Relaxed structures from a DFT study of CH3CCHC(CH3)O adsorbed on Mo(110)

They can include metastable forms and reference structures, such as a clean host or a free molecule. Learned potentials proposed many of the starting structures, and made any amorphous part.

A slab (C5H7Mo64O), relaxed in rev-vdW-DF2 with the first 32 atoms held:
77
Lattice="10.9074 0 0 -3.6358 10.2836 0 0 0 25" pbc="T T F"
Mo 0 0 6
Mo 2.727 0 6
Mo 5.454 0 6
Mo 8.181 0 6
Mo -0.909 2.571 6
Mo 1.818 2.571 6
Mo 4.545 2.571 6
Mo 7.272 2.571 6
Mo -1.818 5.142 6
Mo 0.909 5.142 6
Mo 3.636 5.142 6
Mo 6.363 5.142 6
Mo -2.727 7.713 6
Mo 0 7.713 6
Mo 2.727 7.713 6
Mo 5.454 7.713 6
Mo 0.909 1.285 8.226
Mo 3.636 1.285 8.226
Mo 6.363 1.285 8.226
Mo 9.089 1.285 8.226
Mo 0 3.856 8.226
Mo 2.727 3.856 8.226
Mo 5.454 3.856 8.226
Mo 8.181 3.856 8.226
Mo -0.909 6.427 8.226
Mo 1.818 6.427 8.226
Mo 4.545 6.427 8.226
Mo 7.272 6.427 8.226
Mo -1.818 8.998 8.226
Mo 0.909 8.998 8.226
Mo 3.636 8.998 8.226
Mo 6.363 8.998 8.226
Mo 5.474 0.014 10.441
Mo 6.36 5.141 10.446
Mo 9.09 5.114 10.446
Mo 2.74 7.738 10.431
Mo 5.46 7.714 10.445
Mo 8.19 0.004 10.463
Mo -0.903 2.555 10.457
Mo 1.812 2.572 10.466
Mo 4.535 2.57 10.458
Mo 7.27 2.563 10.468
Mo 0.89 5.142 10.512
Mo 3.63 5.142 10.455
Mo -2.718 7.71 10.462
Mo 0.009 7.71 10.506
Mo -3.628 10.28 10.458
Mo -0.899 10.274 10.476
Mo 6.345 1.24 12.588
Mo 0.907 1.318 12.591
Mo 3.639 1.284 12.602
Mo 9.107 1.287 12.602
Mo 2.771 3.809 12.623
Mo 8.153 3.819 12.565
Mo 5.447 3.853 12.599
Mo 4.527 6.416 12.598
Mo 7.265 6.411 12.593
Mo 3.667 9.001 12.575
Mo 6.364 8.995 12.582
Mo 0.059 3.849 12.679
Mo -1.093 6.376 12.713
Mo 1.957 6.431 12.686
Mo -1.813 8.99 12.669
Mo 0.889 8.975 12.671
C -0.506 8.016 14.148
O -0.174 5.3 14.27
C 0.843 7.467 14.503
C 0.996 5.997 14.634
H -2.181 9.251 14.924
H 1.419 8.018 15.268
C -1.319 8.62 15.28
H 1.934 4.351 15.66
C 1.709 5.415 15.825
H -1.777 7.833 15.903
H -0.701 9.287 15.905
H 2.655 5.942 16.009
H 1.072 5.498 16.725

A slab (C5H7Mo64O), relaxed in rev-vdW-DF2 with the first 32 atoms held:
77
Lattice="10.9074 0 0 -3.6358 10.2836 0 0 0 25" pbc="T T F"
Mo 0 0 6
Mo 2.727 0 6
Mo 5.454 0 6
Mo 8.181 0 6
Mo -0.909 2.571 6
Mo 1.818 2.571 6
Mo 4.545 2.571 6
Mo 7.272 2.571 6
Mo -1.818 5.142 6
Mo 0.909 5.142 6
Mo 3.636 5.142 6
Mo 6.363 5.142 6
Mo -2.727 7.713 6
Mo 0 7.713 6
Mo 2.727 7.713 6
Mo 5.454 7.713 6
Mo 0.909 1.285 8.226
Mo 3.636 1.285 8.226
Mo 6.363 1.285 8.226
Mo 9.089 1.285 8.226
Mo 0 3.856 8.226
Mo 2.727 3.856 8.226
Mo 5.454 3.856 8.226
Mo 8.181 3.856 8.226
Mo -0.909 6.427 8.226
Mo 1.818 6.427 8.226
Mo 4.545 6.427 8.226
Mo 7.272 6.427 8.226
Mo -1.818 8.998 8.226
Mo 0.909 8.998 8.226
Mo 3.636 8.998 8.226
Mo 6.363 8.998 8.226
Mo 1.805 2.554 10.437
Mo 4.538 2.553 10.448
Mo 9.994 2.576 10.449
Mo 5.476 7.723 10.445
Mo 1.819 10.277 10.448
Mo 0.004 0.008 10.462
Mo 8.18 0.005 10.458
Mo 7.255 2.58 10.471
Mo 0.923 5.139 10.461
Mo 3.658 5.131 10.503
Mo 6.349 5.158 10.5
Mo 9.083 5.151 10.457
Mo -2.715 7.721 10.451
Mo 0.007 7.709 10.45
Mo 2.741 7.701 10.477
Mo -0.909 10.276 10.467
Mo 0.91 1.3 12.58
Mo 3.656 1.257 12.587
Mo 6.341 1.314 12.618
Mo 9.094 1.283 12.611
Mo -0.012 3.848 12.588
Mo 2.741 3.827 12.603
Mo 8.245 3.814 12.582
Mo -0.881 6.416 12.575
Mo 1.768 6.446 12.642
Mo -1.81 8.995 12.593
Mo 0.933 8.973 12.601
Mo 3.645 9.016 12.599
Mo 6.375 9.028 12.577
Mo 7.267 6.429 12.674
Mo 4.587 6.55 12.739
Mo 5.509 3.777 12.777
O 3.153 5.622 14.065
C 5.891 5.611 14.288
C 3.72 4.42 14.603
H 7.942 6.57 14.651
C 5.129 4.558 14.883
C 7.053 6.077 15.163
H 1.835 3.546 15.279
C 2.852 3.75 15.647
H 5.524 4.005 15.746
H 7.491 5.238 15.729
H 3.304 2.794 15.944
H 6.697 6.858 15.854
H 2.772 4.408 16.531

A slab (C5H7Mo64O), relaxed in rev-vdW-DF2 with the first 32 atoms held:
77
Lattice="10.9074 0 0 -3.6358 10.2836 0 0 0 25" pbc="T T F"
Mo 0 0 6
Mo 2.727 0 6
Mo 5.454 0 6
Mo 8.181 0 6
Mo -0.909 2.571 6
Mo 1.818 2.571 6
Mo 4.545 2.571 6
Mo 7.272 2.571 6
Mo -1.818 5.142 6
Mo 0.909 5.142 6
Mo 3.636 5.142 6
Mo 6.363 5.142 6
Mo -2.727 7.713 6
Mo 0 7.713 6
Mo 2.727 7.713 6
Mo 5.454 7.713 6
Mo 0.909 1.285 8.226
Mo 3.636 1.285 8.226
Mo 6.363 1.285 8.226
Mo 9.089 1.285 8.226
Mo 0 3.856 8.226
Mo 2.727 3.856 8.226
Mo 5.454 3.856 8.226
Mo 8.181 3.856 8.226
Mo -0.909 6.427 8.226
Mo 1.818 6.427 8.226
Mo 4.545 6.427 8.226
Mo 7.272 6.427 8.226
Mo -1.818 8.998 8.226
Mo 0.909 8.998 8.226
Mo 3.636 8.998 8.226
Mo 6.363 8.998 8.226
Mo 0.006 0.011 10.444
Mo 2.73 0.007 10.439
Mo -0.888 2.575 10.432
Mo 4.547 2.582 10.444
Mo 5.456 0.005 10.459
Mo 1.829 2.58 10.463
Mo 7.298 2.556 10.491
Mo -1.813 5.132 10.454
Mo 0.908 5.139 10.464
Mo 3.64 5.141 10.464
Mo 6.357 5.141 10.466
Mo -2.725 7.712 10.451
Mo 0.001 7.709 10.455
Mo 2.721 7.693 10.451
Mo 5.428 7.712 10.49
Mo 4.551 10.278 10.514
Mo 0.908 1.283 12.582
Mo 3.657 1.28 12.589
Mo 6.246 1.309 12.643
Mo -0.022 3.834 12.591
Mo 8.181 3.847 12.615
Mo 2.741 3.873 12.6
Mo 5.468 3.882 12.584
Mo -0.898 6.407 12.615
Mo 1.818 6.4 12.584
Mo 7.361 6.371 12.574
Mo 6.453 8.95 12.643
Mo -1.823 8.986 12.593
Mo 0.837 8.974 12.582
Mo 9.143 1.224 12.743
Mo 4.567 6.518 12.709
Mo 3.49 8.97 12.703
O 6.935 0.175 14.234
C 4.989 8.344 14.18
C 5.502 9.672 14.619
C 8.237 0.55 14.664
H 4.955 6.169 14.805
C 5.043 7.227 15.21
H 6.298 9.679 15.382
H 7.594 2.314 15.72
H 6.007 7.221 15.749
C 8.232 1.433 15.885
H 4.215 7.317 15.932
H 9.249 1.783 16.111
H 7.847 0.877 16.76

A slab (C5H7Mo64O), relaxed in rev-vdW-DF2 with the first 32 atoms held:
77
Lattice="10.9074 0 0 -3.6358 10.2836 0 0 0 25" pbc="T T F"
Mo 0 0 6
Mo 2.727 0 6
Mo 5.454 0 6
Mo 8.181 0 6
Mo -0.909 2.571 6
Mo 1.818 2.571 6
Mo 4.545 2.571 6
Mo 7.272 2.571 6
Mo -1.818 5.142 6
Mo 0.909 5.142 6
Mo 3.636 5.142 6
Mo 6.363 5.142 6
Mo -2.727 7.713 6
Mo 0 7.713 6
Mo 2.727 7.713 6
Mo 5.454 7.713 6
Mo 0.909 1.285 8.226
Mo 3.636 1.285 8.226
Mo 6.363 1.285 8.226
Mo 9.089 1.285 8.226
Mo 0 3.856 8.226
Mo 2.727 3.856 8.226
Mo 5.454 3.856 8.226
Mo 8.181 3.856 8.226
Mo -0.909 6.427 8.226
Mo 1.818 6.427 8.226
Mo 4.545 6.427 8.226
Mo 7.272 6.427 8.226
Mo -1.818 8.998 8.226
Mo 0.909 8.998 8.226
Mo 3.636 8.998 8.226
Mo 6.363 8.998 8.226
Mo -0.907 2.577 10.447
Mo 7.282 2.591 10.44
Mo -0.011 7.706 10.449
Mo -0.913 10.264 10.448
Mo 7.269 10.281 10.449
Mo 5.434 0.004 10.496
Mo 1.819 2.579 10.46
Mo 4.557 2.572 10.495
Mo -1.812 5.15 10.463
Mo 3.648 5.137 10.476
Mo 6.38 5.147 10.453
Mo 0.909 5.151 10.455
Mo 2.715 7.725 10.478
Mo 5.451 7.705 10.455
Mo 8.174 7.707 10.468
Mo 4.541 10.28 10.458
Mo 0.89 1.286 12.592
Mo 9.102 1.295 12.591
Mo 0.001 3.859 12.591
Mo 8.186 3.867 12.59
Mo 1.817 6.442 12.581
Mo 4.52 6.431 12.6
Mo 7.244 6.39 12.595
Mo -0.887 6.459 12.601
Mo -1.81 8.98 12.581
Mo 3.702 8.967 12.627
Mo 6.33 9 12.603
Mo 3.49 1.263 12.684
Mo 6.496 1.346 12.664
Mo 5.427 3.782 12.709
Mo 2.7 3.854 12.664
Mo 0.897 9.091 12.703
O 2.357 10.002 14.056
C 3.971 2.943 14.186
C 4.769 0.478 14.43
C 5.142 2 14.381
H 2.523 4.246 15.197
H 5.734 2.243 15.29
C 3.315 3.504 15.434
H 0.475 9.18 15.756
C 0.635 10.269 15.769
H 3.308 0.46 16.003
H 2.835 2.713 16.034
H 4.06 4.029 16.057
H 4.996 0.229 16.566
